Relaxed surfaces of Re24TaGa4 (I-43m)

Miller indices refer to the conventional cell with roughly a = 9.6 Å. A slab's termination, or an adsorbate's site, needn't be the most stable one. Unless it was free, the lattice is the bulk crystal's, which may come from another functional.

A (100) slab (12 Ga, 72 Re and 3 Ta atoms), relaxed in r2SCAN:
87
Lattice="9.5657 0 0 0 9.5657 0 0 0 28.5678" pbc="T T F"
Re 8.63 0.936 7.565
Re 0.936 8.63 7.565
Ga 6.505 3.061 7.874
Ga 3.061 6.505 7.874
Re 6.149 0.353 8.333
Re 9.213 3.416 8.333
Re 0.353 6.149 8.333
Re 3.416 9.213 8.333
Re 4.003 2.107 8.636
Re 2.107 4.003 8.636
Re 7.459 5.563 8.636
Re 5.563 7.459 8.636
Re 1.349 1.349 8.898
Re 8.217 8.217 8.898
Ta 4.783 4.783 9.305
Re 8.24 1.325 9.905
Re 1.325 8.24 9.905
Re 5.712 2.054 10.433
Re 7.512 3.854 10.433
Re 2.054 5.712 10.433
Re 3.854 7.512 10.433
Re 3.395 0.457 10.79
Re 0.457 3.395 10.79
Re 9.109 6.17 10.79
Re 6.17 9.109 10.79
Ga 3.163 3.163 11.118
Ga 6.403 6.403 11.118
Re 0.896 0.896 11.536
Re 8.67 8.67 11.536
Re 5.655 3.91 12.267
Re 3.91 5.655 12.267
Ga 7.892 1.674 12.651
Ga 1.674 7.892 12.651
Re 5.183 1.322 12.92
Re 8.243 4.383 12.92
Re 1.322 5.183 12.92
Re 4.383 8.243 12.92
Re 2.724 0.886 13.402
Re 0.886 2.724 13.402
Re 8.68 6.841 13.402
Re 6.841 8.68 13.402
Re 3.424 3.424 13.865
Re 6.142 6.142 13.865
Ta 0 0 14.284
Re 6.142 3.424 14.703
Re 3.424 6.142 14.703
Re 6.841 0.886 15.166
Re 8.68 2.724 15.166
Re 0.886 6.841 15.166
Re 2.724 8.68 15.166
Re 4.383 1.322 15.647
Re 1.322 4.383 15.647
Re 8.243 5.183 15.647
Re 5.183 8.243 15.647
Ga 1.674 1.674 15.917
Ga 7.892 7.892 15.917
Re 3.91 3.91 16.3
Re 5.655 5.655 16.3
Re 8.67 0.896 17.031
Re 0.896 8.67 17.031
Ga 6.403 3.163 17.45
Ga 3.163 6.403 17.45
Re 6.17 0.457 17.778
Re 9.109 3.395 17.778
Re 0.457 6.17 17.778
Re 3.395 9.109 17.778
Re 3.854 2.054 18.134
Re 2.054 3.854 18.134
Re 7.512 5.712 18.134
Re 5.712 7.512 18.134
Re 1.325 1.325 18.662
Re 8.24 8.24 18.662
Ta 4.783 4.783 19.262
Re 8.217 1.349 19.669
Re 1.349 8.217 19.669
Re 5.563 2.107 19.932
Re 7.459 4.003 19.932
Re 2.107 5.563 19.932
Re 4.003 7.459 19.932
Re 3.416 0.353 20.234
Re 0.353 3.416 20.234
Re 9.213 6.149 20.234
Re 6.149 9.213 20.234
Ga 3.061 3.061 20.694
Ga 6.505 6.505 20.694
Re 0.936 0.936 21.003
Re 8.63 8.63 21.003

A (110) slab (8 Ga, 48 Re and 2 Ta atoms), relaxed in r2SCAN:
58
Lattice="8.2842 0 0 -2.7614 7.8104 0 0 0 27.1187" pbc="T T F"
Re 5.804 0.074 7.717
Re 4.322 3.913 7.699
Re 2.249 5.379 7.699
Re -1.865 5.497 7.717
Ga 1.804 2.552 7.76
Re 6.976 2.494 8.09
Re 0.026 7.409 8.09
Re 0.278 0.394 8.239
Re 4.324 1.729 8.794
Re 0.189 4.653 8.794
Re 4.357 6.162 8.902
Ta 2.757 3.898 10.13
Ga 5.683 3.855 10.135
Ga 1.74 6.642 10.135
Re 2.2 0.945 10.211
Re 0.158 2.389 10.211
Re 6.485 0.75 10.26
Re -1.455 6.364 10.26
Re 4.342 6.141 11.432
Re 4.329 1.696 11.45
Re 0.156 4.647 11.45
Re 0.249 0.352 12.117
Re 6.832 2.687 12.328
Re 0.256 7.337 12.328
Ga 1.817 2.569 12.551
Re 4.353 3.885 12.706
Re 2.212 5.399 12.706
Re 5.757 0.152 12.925
Re -1.776 5.479 12.925
Re 3.747 1.574 14.194
Re 0.235 4.057 14.194
Re 7.735 1.494 14.413
Re -1.17 7.79 14.413
Ga 4.578 6.474 14.568
Re 5.779 3.432 14.791
Re 1.309 6.592 14.791
Re 3.01 4.257 15.002
Re 5.679 0.742 15.669
Re 1.581 2.236 15.687
Re -1.193 5.601 15.669
Re 4.068 2.459 16.859
Re 0.962 4.655 16.859
Re 4.961 4.85 16.908
Re 2.919 6.294 16.908
Ga 7.263 2.737 16.984
Ga 0.16 7.76 16.984
Ta 5.518 7.804 16.989
Re 1.596 2.257 18.217
Re 5.712 0.748 18.325
Re -1.199 5.635 18.325
Re 3.04 4.299 18.88
Re 5.548 3.503 19.029
Re 1.454 6.399 19.029
Re 1.561 0.008 19.419
Re -0.513 1.474 19.419
Re 3.658 1.591 19.401
Re 0.281 3.979 19.401
Ga 4.566 6.457 19.358

A (211) slab (12 Ga, 72 Re and 3 Ta atoms), relaxed in r2SCAN with the first 29 atoms held:
87
Lattice="8.2842 0 0 0 13.528 0 0 0 25.9051" pbc="T T F"
Re 0.241 4.628 11.355
Re 0.241 8.9 11.355
Ga 0.121 0 11.833
Ta 5.523 0 11.833
Re 7.1 2.561 11.807
Re 7.1 10.967 11.807
Re 3.003 4.037 11.969
Re 3.003 9.491 11.969
Re 5.764 4.864 12.174
Re 5.764 8.664 12.174
Re 2.918 1.303 12.585
Re 3.73 6.764 12.589
Re 2.918 12.225 12.585
Re 7.734 6.764 12.781
Re 4.973 2.561 13.311
Re 4.973 10.967 13.311
Re 0.969 2.727 13.407
Re 0.969 10.801 13.407
Re 1.577 5.461 13.533
Re 1.577 8.067 13.533
Re 7.1 1.258 14.063
Re 7.1 12.27 14.063
Re 5.68 6.764 14.234
Re 1.31 0 14.3
Ga 7.324 4.411 14.379
Ga 7.324 9.117 14.379
Ga 4.562 0 14.55
Re 4.072 4.628 14.504
Re 4.072 8.9 14.504
Re 4.198 4.492 7.804
Re 4.198 9.036 7.804
Ga 5.767 6.764 7.933
Re 5.498 2.334 7.975
Re 5.498 11.194 7.975
Ta 2.84 6.764 8.09
Re 0.352 2.707 8.203
Re 0.352 10.821 8.203
Re 2.798 1.904 8.366
Re 2.798 11.624 8.366
Re 1.036 0 8.634
Re 0.196 5.456 8.804
Re 0.196 8.072 8.804
Re 4.945 0 8.877
Re 2.268 4.208 9.332
Re 2.268 9.32 9.332
Re 6.477 4.117 9.497
Re 6.477 9.411 9.497
Re 7.167 1.287 9.602
Re 7.167 12.241 9.602
Re 4.371 5.519 10.151
Re 4.371 8.009 10.151
Re 2.907 0 10.3
Re 6.812 6.764 10.43
Ga 4.573 2.359 10.508
Ga 4.573 11.169 10.508
Re 1.3 2.184 10.64
Re 1.3 11.344 10.64
Ga 1.831 6.764 10.72
Re 2.981 2.121 15.288
Re 2.981 11.407 15.288
Re 1.542 4.184 15.731
Re 1.542 9.344 15.731
Ta 0.035 6.764 15.754
Ga 2.957 6.764 15.755
Re 5.724 2.766 15.885
Re 5.724 10.762 15.885
Re 0.25 1.894 16.051
Re 0.25 11.634 16.051
Re 5.735 5.436 16.5
Re 5.735 8.092 16.5
Re 6.428 0 16.591
Re 2.204 0 16.727
Re 3.641 4.092 17.181
Re 3.641 9.436 17.181
Re 7.781 4.228 17.267
Re 7.781 9.3 17.267
Re 4.325 1.423 17.424
Re 4.325 12.105 17.424
Re 1.573 5.53 17.94
Re 1.573 7.998 17.94
Re 4.194 6.764 18.039
Re 0.194 0 18.123
Re 6.924 1.976 18.125
Re 6.924 11.552 18.125
Ga 1.815 2.422 18.236
Ga 1.815 11.106 18.236
Ga 7.264 6.764 18.366

A (411) slab (20 Ga, 120 Re and 5 Ta atoms), relaxed in r2SCAN with the first 45 atoms held:
145
Lattice="13.528 0 0 -6.764 14.3486 0 0 0 25.9318" pbc="T T F"
Re -5.461 13.825 11.007
Re 5.461 13.825 11.007
Ga 2.353 2.149 11.131
Ga 11.175 2.149 11.131
Ga 0 6.793 11.229
Re -2.561 10.497 11.718
Re 2.561 10.497 11.718
Re 0 14.291 11.672
Re 6.764 7.696 11.959
Re 4.037 4.056 12.145
Re 9.491 4.056 12.145
Re -4.628 11.689 12.621
Re 4.628 11.689 12.621
Ta 0 1.594 12.7
Re -1.303 4.305 12.715
Re 1.303 4.305 12.715
Re 6.764 10.068 12.798
Ga 0 11.23 12.798
Re 6.764 3.525 12.939
Re -2.727 6.405 12.975
Re 2.727 6.405 12.975
Re -1.258 8.655 13.021
Re 1.258 8.655 13.021
Re 2.561 0.07 13.104
Re 10.967 0.07 13.104
Re 4.864 1.455 13.094
Re 8.664 1.455 13.094
Re -2.136 12.924 13.057
Re 2.136 12.924 13.057
Re 5.461 5.854 13.262
Re 8.067 5.854 13.262
Ga 4.411 8.526 13.386
Ga 9.117 8.526 13.386
Ga 6.764 13.17 13.484
Re 0 6.319 13.927
Re 2.561 2.526 13.972
Re 10.967 2.526 13.972
Re 0 14.073 14.214
Re -2.727 10.434 14.4
Re 2.727 10.434 14.4
Re 4.628 3.718 14.875
Re 8.9 3.718 14.875
Ta 6.764 7.971 14.954
Re 5.461 10.682 14.969
Re 8.067 10.682 14.969
Re 0 9.399 7.711
Ga 6.764 0.278 7.753
Re 2.563 5.424 7.881
Re 10.965 5.424 7.881
Re 0 11.902 8.27
Ta 6.764 3.091 8.374
Re 5.434 5.893 8.351
Re 8.094 5.893 8.351
Ga 6.764 13.048 8.45
Re -2.259 13.227 8.363
Re 2.259 13.227 8.363
Re 4.491 1.523 8.524
Re 9.037 1.523 8.524
Re 5.445 10.226 8.541
Re 8.083 10.226 8.541
Re 0 5.318 8.586
Re 4.084 7.985 8.571
Re 9.444 7.985 8.571
Ga -2.434 10.288 8.559
Ga 2.434 10.288 8.559
Re 2.01 3.084 8.656
Re 11.518 3.084 8.656
Re -1.432 7.582 8.675
Re 1.432 7.582 8.675
Re 2.262 0.255 8.816
Re 11.266 0.255 8.816
Re 6.764 8.036 9.284
Re 4.225 4.02 9.435
Re 9.303 4.02 9.435
Re 0 1.3 9.536
Re -4.12 11.963 9.847
Re 4.12 11.963 9.847
Ta 0 9.656 10.266
Re 0 3.624 10.445
Re -2.212 5.354 10.42
Re 2.212 5.354 10.42
Re -1.287 12.287 10.504
Re 1.287 12.287 10.504
Ga 6.764 4.828 10.603
Re 6.764 11.486 10.679
Re 4.095 0.07 10.778
Re 9.433 0.07 10.778
Re 5.511 2.219 10.771
Re 8.017 2.219 10.771
Re 4.702 6.589 10.759
Re 8.826 6.589 10.759
Re 4.87 9.421 10.797
Re 8.658 9.421 10.797
Re -2.559 8.053 10.861
Re 2.559 8.053 10.861
Re 6.764 2.079 15.075
Ga 0 3.265 15.078
Re 0 9.947 15.207
Re 1.27 0.664 15.254
Re 12.258 0.664 15.254
Re -2.108 5.008 15.294
Re 2.108 5.008 15.294
Re -1.923 7.855 15.344
Re 1.923 7.855 15.344
Re -4.05 12.796 15.297
Re 4.05 12.796 15.297
Re 4.192 6.495 15.373
Re 9.336 6.495 15.373
Ga 6.764 5.193 15.547
Re -1.281 12.241 15.48
Re 1.281 12.241 15.48
Ga 4.397 0.536 15.576
Ga 9.131 0.536 15.576
Re 6.764 12.624 16.342
Re 4.241 8.967 16.372
Re 9.287 8.967 16.372
Re 0 6.345 16.529
Re 2.674 2.401 16.675
Re 10.854 2.401 16.675
Re -2.109 10.178 17.006
Re 2.109 10.178 17.006
Ta 6.764 0.048 17.219
Re 5.416 2.573 17.261
Re 8.112 2.573 17.261
Re 4.052 4.75 17.307
Re 9.476 4.75 17.307
Re 0 8.707 17.317
Ga 6.764 9.658 17.328
Re 0 1.869 17.372
Re -4.581 11.468 17.392
Re 4.581 11.468 17.392
Re 5.49 7.007 17.459
Re 8.038 7.007 17.459
Re -1.371 4.337 17.571
Re 1.371 4.337 17.571
Re -2.469 12.905 17.562
Re 2.469 12.905 17.562
Re -5.146 14.168 17.624
Re 5.146 14.168 17.624
Ga -2.508 6.884 17.792
Ga 2.508 6.884 17.792
Re 6.764 4.676 17.939
Ga 0 11.68 17.997
Re 3.88 0.904 18.297
Re 9.648 0.904 18.297

A (321) slab (16 Ga, 96 Re and 4 Ta atoms), relaxed in r2SCAN with the first 47 atoms held:
116
Lattice="8.2842 0 0 -2.7614 20.6643 0 0 0 24.8661" pbc="T T F"
Re 0.241 9.842 10.498
Re -1.451 17.323 10.543
Re 6.491 2.928 10.632
Re 2.211 3.11 10.569
Re 0.157 7.041 10.586
Re 0.157 19.473 10.68
Re 5.764 14.734 10.814
Re 3.003 10.616 10.855
Ga 4.562 1.091 11.268
Re 1.31 0.855 11.35
Re 2.211 8.139 11.537
Re 0.241 15.199 11.529
Re 4.339 4.247 11.554
Re 0.969 12.403 11.622
Re 3.003 14.348 11.573
Re 4.339 16.679 11.648
Re 6.491 8.285 11.663
Re 4.973 12.367 11.811
Re 6.833 5.438 12.024
Re 4.339 6.718 12.029
Ta 2.761 19.188 12.158
Ga 5.643 19.188 12.158
Ga 1.801 5.391 12.269
Re -1.184 10.946 12.303
Re 7.1 1.043 12.616
Re 0.241 3.158 12.563
Re 0.157 17.767 12.65
Re -1.184 13.504 12.795
Ga 4.562 9.754 12.935
Re 3.003 2.462 13.054
Re 1.31 9.943 13.099
Re 2.211 16.394 13.125
Re 0.157 20.325 13.142
Re 2.918 12.092 13.237
Re -1.793 16.213 13.188
Re 5.764 3.236 13.412
Re 0.241 7.354 13.371
Ga 4.562 14.376 13.825
Re 1.31 14.139 13.907
Re 4.973 0.759 14.093
Re 5.764 6.968 14.13
Re 3.003 7.819 14.085
Re 4.339 17.532 14.11
Re 0.969 0.905 14.219
Re 3.73 5.023 14.178
Re -1.184 9.299 14.205
Re -0.55 4.987 14.367
Re 5.61 11.764 7.729
Re 1.462 16.121 7.696
Re 3.26 17.822 7.692
Ga 1.292 8.666 7.815
Ga -0.317 13.09 7.802
Ga 1.866 3.801 7.931
Re 3.666 7.582 7.856
Ga 5.696 5.943 8.034
Re 5.884 17.212 8.034
Re 7.169 3.754 8.106
Re -0.623 10.45 8.135
Re 0.18 6.097 8.161
Re 5.667 14.382 8.222
Re 3.643 10.261 8.302
Re 0.123 18.059 8.338
Re 5.624 1.529 8.68
Re 0.347 1.808 8.925
Re 4.415 3.732 8.92
Re 6.966 8.163 8.91
Re 1.55 11.511 8.944
Re 2.866 1.205 9.034
Re -0.559 15.455 9.024
Re -1.761 19.758 9.035
Re 3.695 15.668 9.099
Re 2.188 19.73 9.161
Re 4.012 12.884 9.444
Re 1.595 14.009 9.452
Ta 2.746 5.947 9.596
Re 4.405 18.353 9.773
Re 4.367 8.376 9.974
Re 5.722 10.618 10.002
Re 0.15 4.485 10.13
Re 7.166 0.187 10.192
Ga 1.766 17.126 10.376
Re 4.356 20.011 14.527
Ga 0.156 11.802 14.638
Re -1.484 18.736 14.627
Ga 1.867 18.727 14.602
Ta 5.557 11.835 14.73
Re 1.595 3.649 14.758
Re 2.918 10.398 15.192
Re -1.255 14.431 15.174
Re 0.343 16.613 15.33
Re 1.559 6.259 15.534
Re 4.152 2.525 15.619
Re 0.89 8.865 15.623
Re 4.994 9.042 15.7
Re 2.94 15.949 15.711
Re 2.959 13.031 15.776
Re 5.747 4.6 15.895
Re 5.721 16.44 15.979
Re 0.242 20.505 16.017
Re 4.197 6.636 16.151
Re 0.867 14.278 16.444
Ga 7.265 7.027 16.482
Re 2.832 20.615 16.472
Re 1.582 1.949 16.561
Re 5.043 13.988 16.645
Re 4.095 18.33 16.638
Re -2.581 20.493 16.637
Re -1.189 10.03 16.655
Ga 6.83 2.166 16.816
Ta 0.145 4.407 16.893
Re 1.328 11.408 16.896
Re -1.181 12.498 16.915
Re 1.444 18.171 16.944
Re -1.164 18.385 16.981
Ga 2.929 4.42 17.072
Ga 4.531 11.297 17.271

A (111) slab (16 Ga, 96 Re and 4 Ta atoms), relaxed in r2SCAN with the first 45 atoms held:
116
Lattice="13.528 0 0 6.764 11.7156 0 0 0 25.2181" pbc="T T F"
Re 4.628 2.672 10.553
Re 8.9 2.672 10.553
Re 6.764 6.372 10.553
Re 12.225 5.606 10.82
Re 14.831 5.606 10.82
Re 10.967 7.785 10.82
Re 16.089 7.785 10.82
Re 12.27 10.041 10.82
Re 14.786 10.041 10.82
Ga 13.528 2.717 11.043
Ga 9.117 10.357 11.043
Ga 17.939 10.357 11.043
Re 2.561 1.478 11.454
Re 10.967 1.478 11.454
Re 6.764 8.759 11.454
Ta 0 0 12.004
Ga 13.528 7.81 12.125
Re 4.864 0.341 12.245
Re 8.664 0.341 12.245
Re 6.764 2.401 12.161
Re 2.727 4.042 12.245
Re 10.801 4.042 12.245
Re 5.461 4.657 12.161
Re 8.067 4.657 12.161
Re 4.628 7.333 12.245
Re 8.9 7.333 12.245
Re 13.528 4.661 12.973
Re 10.801 9.385 12.973
Re 16.255 9.385 12.973
Re 11.391 6.577 13.314
Re 15.664 6.577 13.314
Re 13.528 10.277 13.314
Re 12.27 2.231 13.581
Re 14.786 2.231 13.581
Re 8.067 9.511 13.581
Re 18.989 9.511 13.581
Re 9.325 11.69 13.581
Re 17.731 11.69 13.581
Ga 4.411 2.547 13.805
Ga 9.117 2.547 13.805
Ga 6.764 6.622 13.805
Re 6.764 0.948 14.215
Re 4.203 5.384 14.215
Re 9.325 5.384 14.215
Ta 6.764 3.905 14.765
Ga 6.764 3.905 7.172
Re 2.737 1.58 7.612
Re 10.791 1.58 7.612
Re 6.764 8.556 7.612
Re 13.528 2.418 8.022
Re 8.858 10.507 8.022
Re 18.198 10.507 8.022
Re 5.478 1.77 8.15
Re 8.05 1.77 8.15
Re 4.272 3.859 8.15
Re 9.256 3.859 8.15
Re 5.557 6.087 8.15
Re 7.971 6.087 8.15
Ga 11.185 6.458 8.308
Ga 15.871 6.458 8.308
Ga 13.528 10.516 8.308
Re 13.528 4.951 8.758
Re 11.052 9.24 8.758
Re 16.004 9.24 8.758
Ta 13.528 7.81 9.238
Re 4.077 0.107 9.357
Re 9.451 0.107 9.357
Re 1.305 0.754 9.439
Re 12.223 0.754 9.439
Re 2.132 3.477 9.357
Re 11.396 3.477 9.357
Re 4.819 8.131 9.357
Re 8.709 8.131 9.357
Re 6.764 10.208 9.439
Re 6.764 0.753 10.25
Re 4.034 5.481 10.25
Re 9.494 5.481 10.25
Ga 0 0 14.912
Re 13.528 6.311 14.893
Re 12.229 8.56 14.893
Re 14.827 8.56 14.893
Re 11.615 4.327 14.969
Re 15.441 4.327 14.969
Re 9.555 7.895 14.969
Re 17.501 7.895 14.969
Re 11.468 11.209 14.969
Re 15.588 11.209 14.969
Re 2.795 1.614 15.735
Re 10.733 1.614 15.735
Re 6.764 8.488 15.735
Re 13.528 2.477 16.132
Re 8.909 10.477 16.132
Re 18.147 10.477 16.132
Re 5.49 1.711 16.38
Re 8.038 1.711 16.38
Re 4.227 3.899 16.38
Re 9.301 3.899 16.38
Re 5.501 6.105 16.38
Re 8.027 6.105 16.38
Re 13.528 5.035 17.01
Re 11.124 9.198 17.01
Re 15.932 9.198 17.01
Ga 10.942 6.318 17.292
Ga 16.114 6.318 17.292
Ta 13.528 7.81 17.253
Ga 13.528 10.796 17.292
Re 11.579 3.436 17.433
Re 15.477 3.436 17.433
Re 8.765 8.31 17.433
Re 18.291 8.31 17.433
Re 10.714 11.686 17.433
Re 16.342 11.686 17.433
Ga 6.764 3.905 17.487
Re 1.351 0.78 17.57
Re 12.177 0.78 17.57
Re 6.764 10.156 17.57

A (210) slab (20 Ga, 120 Re and 5 Ta atoms), relaxed in r2SCAN:
145
Lattice="9.5657 0 0 0 21.3896 0 0 0 25.704" pbc="T T F"
Re 7.342 15.484 7.652
Re 0.318 19.035 7.706
Ga 6.284 5.138 7.838
Re 8.172 3.286 7.907
Ga 1.735 10.806 7.962
Re 5.628 2.596 8.109
Re 1.288 3.727 8.095
Re 8.973 5.679 8.245
Ga 2.005 6.409 8.241
Re 4.485 10.478 8.156
Re 6.892 9.712 8.356
Ga 3.134 1.44 8.487
Re 3.751 12.87 8.46
Re 0.196 15.603 8.505
Ga 2.93 15.701 8.533
Re 3.808 4.263 8.63
Re 5.344 17.07 8.622
Re 8.05 17.731 8.551
Ta 0.137 8.494 8.705
Re 5.724 0.18 8.823
Re 8.239 20.51 8.917
Re 0.478 1.441 9.041
Re 7 7.35 8.951
Re 8.726 11.376 9.061
Re 5.551 14.51 9.158
Re 4.511 6.67 9.286
Re 1.309 13.135 9.304
Re 2.795 8.749 9.455
Re 1.355 20.389 9.517
Re 7.573 1.651 9.609
Re 6.118 11.939 9.569
Re 8.153 13.808 9.553
Re 3.382 18.318 9.751
Re 0.916 17.629 9.914
Re 6.081 19.073 9.927
Re 9.148 3.947 10.271
Re 5.233 9.187 10.31
Re 3.889 20.769 10.292
Re 2.072 3.382 10.421
Re 3.4 11.374 10.401
Ta 4.892 2.29 10.648
Re 8.79 6.502 10.627
Re 0.99 10.533 10.553
Ga 7.906 16.363 10.768
Ga 7.937 9.253 10.855
Re 3.435 14.211 10.922
Re 0.908 15.118 10.869
Re 8.697 19.114 10.881
Re 5.178 16.509 11.008
Re 2.075 1.027 11.238
Re 3.965 4.976 11.153
Re 6.252 6.59 11.438
Re 1.053 8.095 11.362
Re 9.2 0.318 11.496
Re 8.192 11.871 11.578
Re 6.123 13.884 11.592
Ga 6.419 21.326 11.564
Re 2.724 16.703 11.663
Re 3.505 7.378 11.776
Re 1.424 5.433 11.903
Re 7.543 2.514 12
Re 1.341 12.645 11.979
Re 5.695 11.099 12.059
Ga 1.676 19.41 12.08
Re 4.366 18.97 12.25
Re 8.632 14.281 12.353
Re 6.792 18.308 12.461
Re 0.454 2.721 12.641
Re 8.289 5.031 12.644
Re 5.754 4.234 12.74
Re 3.921 0.173 12.828
Ga 3.222 9.922 12.751
Re 3.921 12.661 12.876
Ta 0.075 17.112 12.852
Ga 3.222 2.912 12.953
Re 5.754 8.6 12.964
Re 8.289 7.803 13.06
Re 0.454 10.112 13.063
Re 6.792 15.916 13.243
Re 8.632 19.943 13.351
Re 4.366 15.254 13.454
Re 5.695 1.735 13.645
Ga 1.676 14.813 13.624
Re 1.341 0.189 13.725
Re 7.543 10.32 13.704
Re 1.424 7.401 13.801
Re 3.505 5.456 13.928
Re 2.724 17.52 14.041
Re 8.192 0.963 14.126
Ga 6.419 12.898 14.14
Re 6.123 20.34 14.112
Re 9.2 12.515 14.208
Re 1.053 4.739 14.342
Re 6.252 6.244 14.266
Re 2.075 11.806 14.466
Re 3.965 7.857 14.551
Re 5.178 17.714 14.696
Ga 7.937 3.58 14.849
Re 8.697 15.11 14.823
Re 0.908 19.106 14.835
Re 3.435 20.013 14.782
Ga 7.906 17.86 14.936
Re 8.79 6.332 15.077
Ta 4.892 10.544 15.056
Re 0.99 2.301 15.151
Re 3.4 1.46 15.303
Re 2.072 9.452 15.283
Re 5.233 3.647 15.394
Re 9.148 8.886 15.433
Re 3.889 13.454 15.412
Re 6.081 15.151 15.777
Re 0.916 16.595 15.79
Re 3.382 15.905 15.953
Re 6.118 0.894 16.135
Re 7.573 11.182 16.095
Re 2.795 4.085 16.249
Re 1.355 13.834 16.187
Re 8.153 20.415 16.151
Re 4.511 6.164 16.418
Re 1.309 21.088 16.4
Re 5.551 19.713 16.546
Re 8.726 1.457 16.643
Re 0.478 11.393 16.663
Re 7 5.483 16.753
Re 8.239 13.713 16.787
Re 5.724 12.654 16.881
Ta 0.137 4.34 16.999
Re 3.808 8.571 17.074
Re 5.344 17.154 17.082
Ga 3.134 11.394 17.217
Re 8.05 16.492 17.153
Ga 2.93 18.522 17.171
Re 0.196 18.621 17.199
Re 3.751 21.354 17.244
Re 6.892 3.122 17.348
Re 4.485 2.356 17.548
Ga 2.005 6.425 17.463
Re 8.973 7.155 17.459
Re 1.288 9.107 17.609
Re 5.628 10.238 17.595
Ga 1.735 2.027 17.742
Re 8.172 9.548 17.797
Ga 6.284 7.696 17.866
Re 0.318 15.188 17.998
Re 7.342 18.74 18.052

A (210) slab (20 Ga, 120 Re and 5 Ta atoms), relaxed in r2SCAN:
145
Lattice="9.5657 0 0 0 21.3896 0 0 0 25.7846" pbc="T T F"
Re 1.591 20.31 7.559
Ga 6.475 4.325 8.039
Re 3.255 18.503 8.019
Re 0.721 17.572 8.109
Re 6.014 18.769 8.089
Re 4.263 20.832 8.141
Ga 6.831 0.017 8.166
Re 9.208 4.089 8.228
Re 3.004 9.404 8.34
Ga 7.945 9.469 8.346
Re 2.046 3.26 8.388
Ga 7.805 16.405 8.41
Re 8.432 6.484 8.507
Re 5.405 8.832 8.478
Re 0.71 10.624 8.63
Re 3.311 11.826 8.553
Re 8.548 19.26 8.603
Ta 4.883 2.018 8.767
Re 0.827 15.147 8.777
Re 2.134 0.837 8.988
Re 5.155 16.42 8.981
Re 3.307 14.293 9.067
Re 3.916 4.867 9.162
Re 9.198 0.256 9.34
Re 0.711 8.105 9.252
Re 7.561 2.301 9.523
Re 6.051 6.558 9.471
Re 1.335 5.489 9.646
Re 6.051 14.03 9.572
Re 2.688 16.671 9.59
Re 3.294 7.352 9.744
Re 5.843 11 9.805
Re 8.238 11.809 9.776
Re 1.337 12.625 10.034
Ga 1.589 19.413 10.027
Re 8.637 14.295 10.265
Re 4.334 18.998 10.277
Re 0.424 2.731 10.359
Re 6.8 18.333 10.394
Re 8.165 4.928 10.466
Re 3.954 0.119 10.656
Re 5.759 4.069 10.68
Ta 9.495 17.145 10.664
Ga 3.218 10.014 10.781
Re 4.135 12.61 10.816
Ga 3.105 2.811 10.886
Re 8.227 7.779 10.941
Re 5.665 8.616 10.974
Re 0.42 10.047 11.076
Re 6.786 15.942 11.176
Re 8.652 19.932 11.169
Re 1.398 0.245 11.543
Re 5.769 1.664 11.453
Re 4.32 15.321 11.48
Ga 1.585 14.896 11.551
Re 3.367 5.41 11.688
Re 1.296 7.44 11.675
Re 7.522 10.249 11.713
Re 8.237 0.968 11.857
Re 6.164 20.404 11.91
Re 2.684 17.502 11.989
Re 0.85 4.704 12.137
Re 6.128 6.181 12.117
Ga 6.514 12.973 12.051
Re 9.154 12.552 12.309
Re 3.816 7.845 12.476
Re 2.051 11.89 12.491
Re 5.166 17.706 12.587
Re 3.431 20.002 12.666
Ga 7.888 3.538 12.816
Re 8.636 15.109 12.81
Re 0.864 19.155 12.766
Ta 4.888 10.695 12.892
Re 0.864 2.235 13.018
Re 8.636 6.28 12.975
Ga 7.888 17.851 12.969
Re 3.431 1.388 13.119
Re 5.166 3.684 13.198
Re 2.051 9.5 13.294
Re 3.816 13.545 13.309
Re 9.154 8.838 13.476
Re 0.85 16.686 13.648
Ga 6.514 8.417 13.734
Re 6.128 15.209 13.667
Re 2.684 3.887 13.796
Re 6.164 0.986 13.874
Re 8.237 20.422 13.928
Re 7.522 11.141 14.071
Re 1.296 13.949 14.11
Re 3.367 15.979 14.097
Ga 1.585 6.494 14.234
Re 1.398 21.145 14.242
Re 4.32 6.069 14.305
Re 5.769 19.726 14.332
Re 8.652 1.458 14.616
Re 6.786 5.448 14.608
Re 0.42 11.342 14.709
Re 5.665 12.774 14.81
Re 8.227 13.611 14.843
Ga 3.105 18.579 14.898
Re 4.135 8.78 14.969
Ga 3.218 11.376 15.004
Ta 9.495 4.244 15.121
Re 5.759 17.321 15.104
Re 3.954 21.271 15.129
Re 8.165 16.461 15.319
Re 6.8 3.057 15.391
Re 0.424 18.659 15.425
Re 4.334 2.391 15.507
Re 8.637 7.094 15.52
Ga 1.589 1.976 15.757
Re 1.337 8.765 15.751
Re 8.238 9.581 16.009
Re 5.843 10.39 15.979
Re 3.294 14.038 16.041
Re 1.335 15.9 16.139
Re 2.688 4.719 16.195
Re 6.051 7.359 16.213
Re 6.051 14.832 16.314
Re 7.561 19.089 16.262
Re 9.198 21.134 16.445
Re 0.711 13.285 16.532
Re 3.916 16.523 16.622
Re 3.307 7.097 16.718
Re 5.155 4.97 16.804
Re 2.134 20.552 16.797
Re 0.827 6.242 17.007
Ta 4.883 19.371 17.017
Re 8.548 2.13 17.182
Re 3.311 9.564 17.232
Re 0.71 10.765 17.154
Re 5.405 12.557 17.306
Re 8.432 14.905 17.277
Ga 7.805 4.984 17.375
Ga 7.945 11.92 17.439
Re 3.004 11.985 17.444
Re 2.046 18.13 17.396
Re 4.263 0.558 17.644
Re 9.208 17.301 17.557
Ga 6.831 21.372 17.618
Re 6.014 2.621 17.695
Re 0.721 3.817 17.676
Ga 6.475 17.065 17.745
Re 3.255 2.886 17.766
Re 1.591 1.08 18.225
